Relaxed crystal structures

LiGe (I41/a), relaxed in PBE:
{"group": "I4_1/a", "origin": 2, "cell": {"a": 9.878, "c": 5.733}, "sites": [["Li", "16f", 0.0791, 0.1139, 0.4208], ["Ge", "16f", 0.1061, 0.0526, 0.8877]]}

Li5Ge2 (R-3m), relaxed in PBE:
{"group": "R-3m", "cell": {"a": 4.451, "c": 18.311}, "sites": [["Ge", "6c", 0, 0, 0.0699], ["Li", "6c", 0, 0, 0.2119], ["Li", "6c", 0, 0, 0.3544], ["Li", "3b", 0, 0, 0.5]]}

Li3Ge (P63/mmc), relaxed in PBE:
{"group": "P6_3/mmc", "cell": {"a": 4.428, "c": 8.06}, "sites": [["Ge", "2c", "1/3", "2/3", 0.25], ["Li", "2b", 0, 0, 0.25], ["Li", "4f", "1/3", "2/3", 0.5824]]}

Li3Ge (R-3m), relaxed in PBE:
{"group": "R-3m", "cell": {"a": 4.437, "c": 42.592}, "sites": [["Ge", "6c", 0, 0, 0.0298], ["Ge", "6c", 0, 0, 0.2166], ["Li", "6c", 0, 0, 0.0934], ["Li", "6c", 0, 0, 0.1533], ["Li", "6c", 0, 0, 0.2787], ["Li", "6c", 0, 0, 0.3406], ["Li", "6c", 0, 0, 0.4038], ["Li", "6c", 0, 0, 0.4642]]}

Li3Ge (P-6m2), relaxed in PBE:
{"group": "P-6m2", "cell": {"a": 4.427, "c": 18.213}, "sites": [["Li", "1a", 0, 0, 0], ["Li", "1b", 0, 0, 0.5], ["Li", "1c", "1/3", "2/3", 0], ["Li", "2g", 0, 0, 0.162], ["Li", "2g", 0, 0, 0.3126], ["Li", "2h", "1/3", "2/3", 0.1337], ["Li", "2h", "1/3", "2/3", 0.4254], ["Li", "2i", "2/3", "1/3", 0.2188], ["Li", "2i", "2/3", "1/3", 0.3582], ["Ge", "1f", "2/3", "1/3", 0.5], ["Ge", "2h", "1/3", "2/3", 0.2735], ["Ge", "2i", "2/3", "1/3", 0.0697]]}

Li3Ge (C2/m), relaxed in PBE:
{"group": "C2/m", "cell": {"a": 17.779, "b": 4.38, "c": 6.357, "beta": 100.58}, "sites": [["Ge", "4i", 0.1844, 0, 0.2215], ["Ge", "4i", 0.5556, 0, 0.6598], ["Li", "4i", 0.5713, 0, 0.1623], ["Li", "4i", 0.8047, 0, 0.293], ["Li", "4i", 0.3123, 0, 0.5206], ["Li", "4i", 0.9393, 0, 0.589], ["Li", "4i", 0.0711, 0, 0.9005], ["Li", "4i", 0.6907, 0, 0.9623]]}

Li3Ge (Cmmm), relaxed in PBE:
{"group": "Cmmm", "cell": {"a": 9.122, "b": 12.881, "c": 4.453}, "sites": [["Ge", "4i", 0, 0.3159, 0], ["Ge", "4h", 0.1373, 0, 0.5], ["Li", "4g", 0.3612, 0, 0], ["Li", "4j", 0, 0.1832, 0.5], ["Li", "8p", 0.165, 0.1467, 0], ["Li", "8q", 0.3501, 0.1392, 0.5]]}

Li5AlGe2 (P-6m2), relaxed in PBE:
{"group": "P-6m2", "cell": {"a": 4.382, "c": 8.272}, "sites": [["Al", "1a", 0, 0, 0], ["Ge", "1c", "1/3", "2/3", 0], ["Li", "1b", 0, 0, 0.5], ["Ge", "1f", "2/3", "1/3", 0.5], ["Li", "2h", "1/3", "2/3", 0.3428], ["Li", "2i", "2/3", "1/3", 0.1878]]}

Li5AlGe2 (Pmmn), relaxed in PBE:
{"group": "Pmmn", "origin": 2, "cell": {"a": 4.324, "b": 8.16, "c": 7.625}, "sites": [["Al", "2a", 0.25, 0.25, 0.7619], ["Li", "2b", 0.25, 0.75, 0.7519], ["Ge", "2a", 0.25, 0.25, 0.0836], ["Ge", "2b", 0.25, 0.75, 0.4172], ["Li", "4e", 0.25, 0.5829, 0.0687], ["Li", "4e", 0.25, 0.4204, 0.4038]]}

Li5MgGe2 (Pmmn), relaxed in PBE:
{"group": "Pmmn", "origin": 2, "cell": {"a": 4.492, "b": 8.088, "c": 7.847}, "sites": [["Mg", "2a", 0.25, 0.25, 0.7503], ["Li", "2b", 0.25, 0.75, 0.7527], ["Ge", "2a", 0.25, 0.25, 0.0874], ["Ge", "2b", 0.25, 0.75, 0.4275], ["Li", "4e", 0.25, 0.5813, 0.0709], ["Li", "4e", 0.25, 0.4199, 0.4052]]}

Li2MgGe (P63/mmc), relaxed in PBE:
{"group": "P6_3/mmc", "cell": {"a": 4.579, "c": 8.168}, "sites": [["Ge", "2c", "1/3", "2/3", 0.25], ["Mg", "2b", 0, 0, 0.25], ["Li", "4f", "1/3", "2/3", 0.5771]]}

Li9Mg3Ge4 (Pmm2), relaxed in PBE:
{"group": "Pmm2", "cell": {"a": 4.54, "b": 8.131, "c": 7.892}, "sites": [["Mg", "1a", 0, 0, 0.7512], ["Ge", "1a", 0, 0, 0.088], ["Li", "1c", 0.5, 0, 0.2479], ["Ge", "1c", 0.5, 0, 0.5748], ["Mg", "1b", 0, 0.5, 0.75], ["Mg", "1d", 0.5, 0.5, 0.2508], ["Ge", "1b", 0, 0.5, 0.4174], ["Ge", "1d", 0.5, 0.5, 0.9175], ["Li", "2g", 0, 0.3262, 0.0813], ["Li", "2g", 0, 0.1674, 0.4076], ["Li", "2h", 0.5, 0.1677, 0.9264], ["Li", "2h", 0.5, 0.3247, 0.5849]]}
